Relaxed structures: SrCaGa4O8

One point defect at a time was put into SrCaGa4O8: O vacancy (site 2 of 3); Ca interstitial; F interstitial. The perfect cell has 28 atoms. Its lattice was held, and the atoms relaxed.

SrCaGa4O8 (Imm2), relaxed in HSE06:
{"group": "Imm2", "cell": {"a": 8.09, "b": 9.137, "c": 5.162}, "sites": [["Ca", "2a", 0, 0, 0.5527], ["Ga", "8e", 0.2122, 0.1668, 0.0217], ["O", "4c", 0.188, 0.5, 0.3968], ["O", "4d", 0, 0.1726, 0.8968], ["O", "8e", 0.2114, 0.1613, 0.3786], ["Sr", "2b", 0, 0.5, 0.9977]]}

SrCaGa4O8 (Imm2), relaxed in PBEsol:
{"group": "Imm2", "cell": {"a": 8.036, "b": 9.087, "c": 5.145}, "sites": [["Ca", "2a", 0, 0, 0.5549], ["Ga", "8e", 0.2132, 0.1669, 0.023], ["O", "4c", 0.185, 0.5, 0.3943], ["O", "4d", 0, 0.1756, 0.8919], ["O", "8e", 0.2107, 0.1584, 0.3819], ["Sr", "2b", 0, 0.5, 0.9919]]}

SrCaGa4O8 (Imm2), relaxed in r2SCAN:
{"group": "Imm2", "cell": {"a": 8.07, "b": 9.107, "c": 5.145}, "sites": [["Ca", "2a", 0, 0, 0.5533], ["Ga", "8e", 0.2124, 0.167, 0.0224], ["O", "4c", 0.187, 0.5, 0.3965], ["O", "4d", 0, 0.1748, 0.8953], ["O", "8e", 0.2104, 0.1602, 0.3804], ["Sr", "2b", 0, 0.5, 0.9908]]}

SrCaGa4O8 (Imm2), relaxed in r2SCAN+D3(BJ)-ATM:
{"group": "Imm2", "cell": {"a": 8.04, "b": 9.086, "c": 5.131}, "sites": [["Ca", "2b", 0, 0.5, 0.5534], ["Ga", "8e", 0.2128, 0.333, 0.0226], ["O", "4c", 0.186, 0, 0.3966], ["O", "4d", 0, 0.3247, 0.8945], ["O", "8e", 0.2102, 0.3402, 0.3811], ["Sr", "2a", 0, 0, 0.9885]]}

A neutral O vacancy (site 2 of 3) in SrCaGa4O8 (Imm2), 28-atom cell, relaxed in HSE06:
27
Lattice="4.0448 -4.5684 2.5811 4.0448 4.5684 -2.5811 -4.0448 4.5684 7.7434" pbc="T T T"
O 2.464 1.518 -0.633
O 5.626 1.518 -0.633
Ga 1.78 3.039 0.153
Ca 4.045 -0.16 0.26
O 1.79 0.064 1.934
O 6.299 0.064 1.934
O 1.679 6.026 1.946
O 2.063 3.088 1.968
O 4.045 -1.8 2.285
Sr 4.045 -4.424 2.61
Ga 2.265 -1.529 2.734
Ga 2.759 1.501 2.689
Ga 5.331 1.501 2.689
Ca 0 4.543 2.854
O 1.982 -1.48 4.549
O 2.366 1.458 4.527
O 0 6.114 4.549
O 0 2.97 4.616
O 2.533 4.586 4.675
Sr 0 0.224 5.194
Ga -1.744 3.034 5.239
Ga 1.744 3.034 5.239
Ga 1.675 6.098 5.273
O -1.676 3.059 7.093
O 1.676 3.059 7.093
O 1.512 0.018 7.256
Ga 2.37 1.53 7.854

A neutral O vacancy (site 2 of 3) in SrCaGa4O8 (Imm2), 28-atom cell, relaxed in PBEsol:
27
Lattice="4.0178 -4.5435 2.5724 4.0178 4.5435 -2.5724 -4.0178 4.5435 7.7171" pbc="T T T"
O 2.459 1.487 -0.61
O 5.576 1.487 -0.61
Ga 1.776 3.027 0.154
Ca 4.018 -0.159 0.279
O 1.754 0.072 1.911
O 6.281 0.072 1.911
O 2.036 3.096 1.98
O 1.661 5.969 1.951
O 4.018 -1.797 2.232
Sr 4.018 -4.412 2.568
Ga 2.242 -1.516 2.727
Ga 2.743 1.494 2.679
Ga 5.293 1.494 2.679
Ca 0 4.495 2.841
O 2.356 1.426 4.524
O 0 6.079 4.504
O 1.982 -1.448 4.553
O 0 2.928 4.59
O 2.55 4.565 4.652
Sr 0 0.238 5.153
Ga -1.747 3.017 5.228
Ga 1.747 3.017 5.228
Ga 1.666 6.064 5.264
O -1.678 3.072 7.087
O 1.678 3.072 7.087
O 1.468 0.022 7.225
Ga 2.351 1.52 7.836

A neutral O vacancy (site 2 of 3) in SrCaGa4O8 (Imm2), 28-atom cell, relaxed in r2SCAN:
27
Lattice="4.0348 -4.5533 2.5727 4.0348 4.5533 -2.5727 -4.0348 4.5533 7.7181" pbc="T T T"
O 2.467 1.505 -0.62
O 5.602 1.505 -0.62
Ga 1.775 3.03 0.153
Ca 4.035 -0.156 0.27
O 1.775 0.069 1.93
O 6.294 0.069 1.93
O 1.67 5.999 1.946
O 2.032 3.085 1.974
O 4.035 -1.79 2.247
Sr 4.035 -4.438 2.566
Ga 2.26 -1.524 2.726
Ga 2.757 1.501 2.68
Ga 5.313 1.501 2.68
Ca 0 4.506 2.836
O 2.003 -1.469 4.547
O 2.365 1.445 4.518
O 0 6.101 4.522
O 0 2.951 4.606
O 2.542 4.574 4.66
Sr 0 0.233 5.145
Ga -1.747 3.024 5.226
Ga 1.747 3.024 5.226
Ga 1.67 6.077 5.26
O -1.68 3.062 7.08
O 1.68 3.062 7.08
O 1.493 0.02 7.233
Ga 2.364 1.523 7.833

A neutral O vacancy (site 2 of 3) in SrCaGa4O8 (Imm2), 28-atom cell, relaxed in r2SCAN+D3(BJ)-ATM:
27
Lattice="4.0199 -4.5431 2.5653 4.0199 4.5431 -2.5653 -4.0199 4.5431 7.6959" pbc="T T T"
O 2.461 1.499 -0.613
O 5.578 1.499 -0.613
Ga 1.771 3.024 0.152
Ca 4.02 -0.154 0.272
O 1.755 0.071 1.926
O 6.284 0.071 1.926
O 1.661 5.981 1.942
O 2.017 3.081 1.974
O 4.02 -1.781 2.23
Sr 4.02 -4.434 2.544
Ga 2.249 -1.519 2.718
Ga 2.745 1.497 2.67
Ga 5.295 1.497 2.67
Ca 0 4.488 2.824
O 2.002 -1.462 4.539
O 2.358 1.438 4.507
O 0 6.086 4.504
O 0 2.942 4.593
O 2.544 4.564 4.65
Sr 0 0.234 5.119
Ga -1.745 3.017 5.212
Ga 1.745 3.017 5.212
Ga 1.666 6.062 5.246
O -1.677 3.06 7.064
O 1.677 3.06 7.064
O 1.476 0.02 7.215
Ga 2.354 1.519 7.812

A neutral Ca interstitial in SrCaGa4O8 (Imm2), 28-atom cell, relaxed in HSE06:
29
Lattice="4.0448 -4.5684 2.5811 4.0448 4.5684 -2.5811 -4.0448 4.5684 7.7434" pbc="T T T"
O 2.548 1.555 -0.707
O 5.542 1.555 -0.707
Ga 1.822 3.095 -0.045
Sr 0 0.323 0.186
Ca 4.045 0.468 0.836
O 2.121 3.225 1.76
O 1.827 0.172 1.857
O 6.263 0.172 1.857
O 4.045 -1.68 2.227
O 2.05 6.204 2.213
Ga 2.223 -1.474 2.536
Ga 1.939 1.724 2.906
Ga 6.151 1.724 2.906
O 0 2.047 3.005
O 4.045 1.567 3.056
O 1.924 -1.344 4.341
O 0 5.582 4.303
O 1.995 1.636 4.794
O 2.484 4.415 4.794
Ca 4.045 -0.338 4.883
Sr 0 0.049 5.103
Ca 4.045 2.693 5.229
Ga 1.584 5.973 5.191
Ga -1.224 3.17 5.575
Ga 1.224 3.17 5.575
O -2.166 3.105 7.194
O 2.166 3.105 7.194
O 1.561 -0.153 7.375
Ga 2.461 1.404 7.772

A neutral Ca interstitial in SrCaGa4O8 (Imm2), 28-atom cell, relaxed in PBEsol:
29
Lattice="4.0178 -4.5435 2.5724 4.0178 4.5435 -2.5724 -4.0178 4.5435 7.7171" pbc="T T T"
O 2.527 1.516 -0.694
O 5.509 1.516 -0.694
Ga 1.823 3.082 -0.05
Ca 4.018 0.435 0.824
O 1.788 0.182 1.829
O 6.248 0.182 1.829
O 2.102 3.228 1.761
O 4.018 -1.677 2.164
O 2.011 6.144 2.232
Ga 2.194 -1.462 2.523
Sr 4.018 -4.209 2.708
Ga 1.936 1.716 2.906
Ga 6.1 1.716 2.906
O 4.018 1.545 3.038
O 0 2.074 3.07
O 1.916 -1.315 4.333
O 0 5.522 4.287
O 2.007 1.6 4.804
O 2.494 4.385 4.757
Ca 4.018 -0.323 4.878
Sr 0 0.057 5.103
Ca 4.018 2.677 5.236
Ga 1.585 5.942 5.171
Ga -1.209 3.154 5.546
Ga 1.209 3.154 5.546
O -2.172 3.115 7.172
O 2.172 3.115 7.172
O 1.524 -0.158 7.329
Ga 2.433 1.398 7.744

A neutral Ca interstitial in SrCaGa4O8 (Imm2), 28-atom cell, relaxed in r2SCAN:
29
Lattice="4.0348 -4.5533 2.5727 4.0348 4.5533 -2.5727 -4.0348 4.5533 7.7181" pbc="T T T"
O 2.539 1.534 -0.7
O 5.53 1.534 -0.7
Ga 1.823 3.081 -0.043
Ca 4.035 0.412 0.803
O 1.813 0.17 1.848
O 6.257 0.17 1.848
O 2.108 3.221 1.762
O 4.035 -1.68 2.206
O 2.032 6.177 2.22
Ga 2.212 -1.473 2.53
Sr 4.035 -4.228 2.734
Ga 1.941 1.714 2.899
Ga 6.129 1.714 2.899
O 4.035 1.556 3.04
O 0 2.039 3.018
O 1.927 -1.333 4.335
O 0 5.592 4.291
O 2.003 1.624 4.793
O 2.482 4.401 4.768
Ca 4.035 -0.325 4.874
Sr 0 0.053 5.084
Ca 4.035 2.69 5.203
Ga 1.591 5.963 5.173
Ga -1.211 3.162 5.549
Ga 1.211 3.162 5.549
O -2.123 3.115 7.188
O 2.123 3.115 7.188
O 1.552 -0.153 7.341
Ga 2.443 1.41 7.746

A neutral Ca interstitial in SrCaGa4O8 (Imm2), 28-atom cell, relaxed in r2SCAN+D3(BJ)-ATM:
29
Lattice="4.0199 -4.5431 2.5653 4.0199 4.5431 -2.5653 -4.0199 4.5431 7.6959" pbc="T T T"
O 2.53 1.524 -0.696
O 5.51 1.524 -0.696
Ga 1.822 3.074 -0.043
Ca 4.02 0.391 0.788
O 1.796 0.17 1.841
O 6.244 0.17 1.841
O 2.101 3.217 1.759
O 4.02 -1.679 2.194
O 2.02 6.16 2.22
Ga 2.198 -1.47 2.522
Sr 4.02 -4.218 2.712
Ga 1.937 1.71 2.892
Ga 6.103 1.71 2.892
O 4.02 1.545 3.028
O 0 2.043 3.025
O 1.919 -1.326 4.325
O 0 5.582 4.279
O 2 1.617 4.785
O 2.479 4.391 4.751
Ca 4.02 -0.32 4.861
Sr 0 0.056 5.07
Ca 4.02 2.684 5.188
Ga 1.59 5.952 5.157
Ga -1.205 3.158 5.53
Ga 1.205 3.158 5.53
O -2.107 3.115 7.174
O 2.107 3.115 7.174
O 1.541 -0.152 7.317
Ga 2.43 1.409 7.722

A neutral F interstitial in SrCaGa4O8 (Imm2), 28-atom cell, spin-polarized, relaxed in HSE06:
29
Lattice="4.0448 -4.5684 2.5811 4.0448 4.5684 -2.5811 -4.0448 4.5684 7.7434" pbc="T T T"
Sr 4.045 4.416 -2.319
O 2.174 1.438 -0.492
O 5.915 1.438 -0.492
O 2.607 4.548 -0.248
Ca 4.045 0.094 0.174
Ga 1.637 3.05 0.213
O 4.045 1.728 1.897
O 1.611 2.996 2.032
O 1.456 6.061 1.978
O 4.045 -1.145 2.1
Sr 4.045 4.474 2.134
O 1.438 -0.021 2.333
Ga 2.414 1.503 2.736
Ga 5.676 1.503 2.736
Ga 2.407 -1.518 2.794
Ca 0 4.437 2.991
O 1.962 4.499 4.443
O 2.434 -1.572 4.614
O 2.589 1.492 4.559
O 0 2.398 4.757
Ga -1.681 2.898 5.291
Ga 1.681 2.898 5.291
Ga 2.08 6.021 5.416
O 0 6.364 5.406
O 2.083 -0.07 7.024
O -1.764 3.068 7.13
O 1.764 3.068 7.13
Ga 1.965 1.452 7.997
F 0 1.009 8.3

A neutral F interstitial in SrCaGa4O8 (Imm2), 28-atom cell, spin-polarized, relaxed in PBEsol:
29
Lattice="4.0178 -4.5435 2.5724 4.0178 4.5435 -2.5724 -4.0178 4.5435 7.7171" pbc="T T T"
Sr 4.018 4.4 -2.349
O 2.09 1.43 -0.442
O 5.945 1.43 -0.442
O 2.633 4.54 -0.258
Ca 4.018 0.15 0.083
Ga 1.608 3.08 0.215
O 4.018 1.791 1.836
O 1.573 3.017 2.041
O 1.443 5.998 1.961
O 4.018 -1.01 2.065
Sr 4.018 4.467 2.129
O 1.385 -0.003 2.314
Ga 2.397 1.506 2.697
Ga 5.638 1.506 2.697
Ga 2.41 -1.463 2.788
Ca 0 4.43 3.015
O 2.047 4.452 4.379
O 2.575 1.455 4.533
O 2.445 -1.526 4.613
O 0 2.423 4.776
Ga -1.706 2.88 5.292
Ga 1.706 2.88 5.292
Ga 1.998 5.97 5.411
O 0 5.799 5.494
O 1.971 -0.092 6.952
O -1.876 3.071 7.129
O 1.876 3.071 7.129
Ga 2.02 1.427 7.984
F 0 1.075 8.262

A neutral F interstitial in SrCaGa4O8 (Imm2), 28-atom cell, spin-polarized, relaxed in r2SCAN:
29
Lattice="4.0348 -4.5533 2.5727 4.0348 4.5533 -2.5727 -4.0348 4.5533 7.7181" pbc="T T T"
Sr 4.035 4.419 -2.335
O 2.122 1.446 -0.467
O 5.948 1.446 -0.467
O 2.622 4.543 -0.255
Ca 4.035 0.136 0.101
Ga 1.617 3.076 0.215
O 4.035 1.776 1.86
O 1.577 2.997 2.033
O 1.461 6.021 1.96
O 4.035 -1.057 2.074
Sr 4.035 4.484 2.175
O 1.413 -0.01 2.318
Ga 2.409 1.504 2.704
Ga 5.661 1.504 2.704
Ga 2.417 -1.477 2.787
Ca 0 4.428 2.995
O 2.05 4.471 4.39
O 2.574 1.467 4.533
O 2.458 -1.557 4.606
O 0 2.457 4.799
Ga -1.714 2.894 5.282
Ga 1.714 2.894 5.282
Ga 2.051 5.987 5.403
O 0 5.859 5.478
O 1.985 -0.082 6.963
O -1.879 3.069 7.12
O 1.879 3.069 7.12
Ga 1.984 1.434 7.976
F 0 1.101 8.252

A neutral F interstitial in SrCaGa4O8 (Imm2), 28-atom cell, spin-polarized, relaxed in r2SCAN+D3(BJ)-ATM:
29
Lattice="4.0199 -4.5431 2.5653 4.0199 4.5431 -2.5653 -4.0199 4.5431 7.6959" pbc="T T T"
Sr 4.02 4.361 -2.327
O 2.192 1.427 -0.497
O 5.848 1.427 -0.497
O 2.602 4.515 -0.272
Ca 4.02 0.084 0.173
Ga 1.641 3.031 0.222
O 4.02 1.732 1.888
O 1.59 2.978 2.038
O 1.461 5.995 1.983
O 4.02 -1.134 2.104
O 1.418 -0.028 2.294
Sr 4.02 4.462 2.262
Ga 2.392 1.478 2.721
Ga 5.648 1.478 2.721
Ga 2.379 -1.512 2.787
Ca 0 4.405 3.002
O 2.087 4.467 4.367
O 2.559 1.452 4.548
O 2.43 -1.565 4.603
O 0 2.482 4.719
Ga -1.705 2.904 5.249
Ga 1.705 2.904 5.249
O 0 6.196 5.316
Ga 2.057 5.988 5.363
O 1.933 -0.076 6.932
O -1.786 3.078 7.086
O 1.786 3.078 7.086
Ga 1.963 1.445 7.929
F 0 1.098 8.28
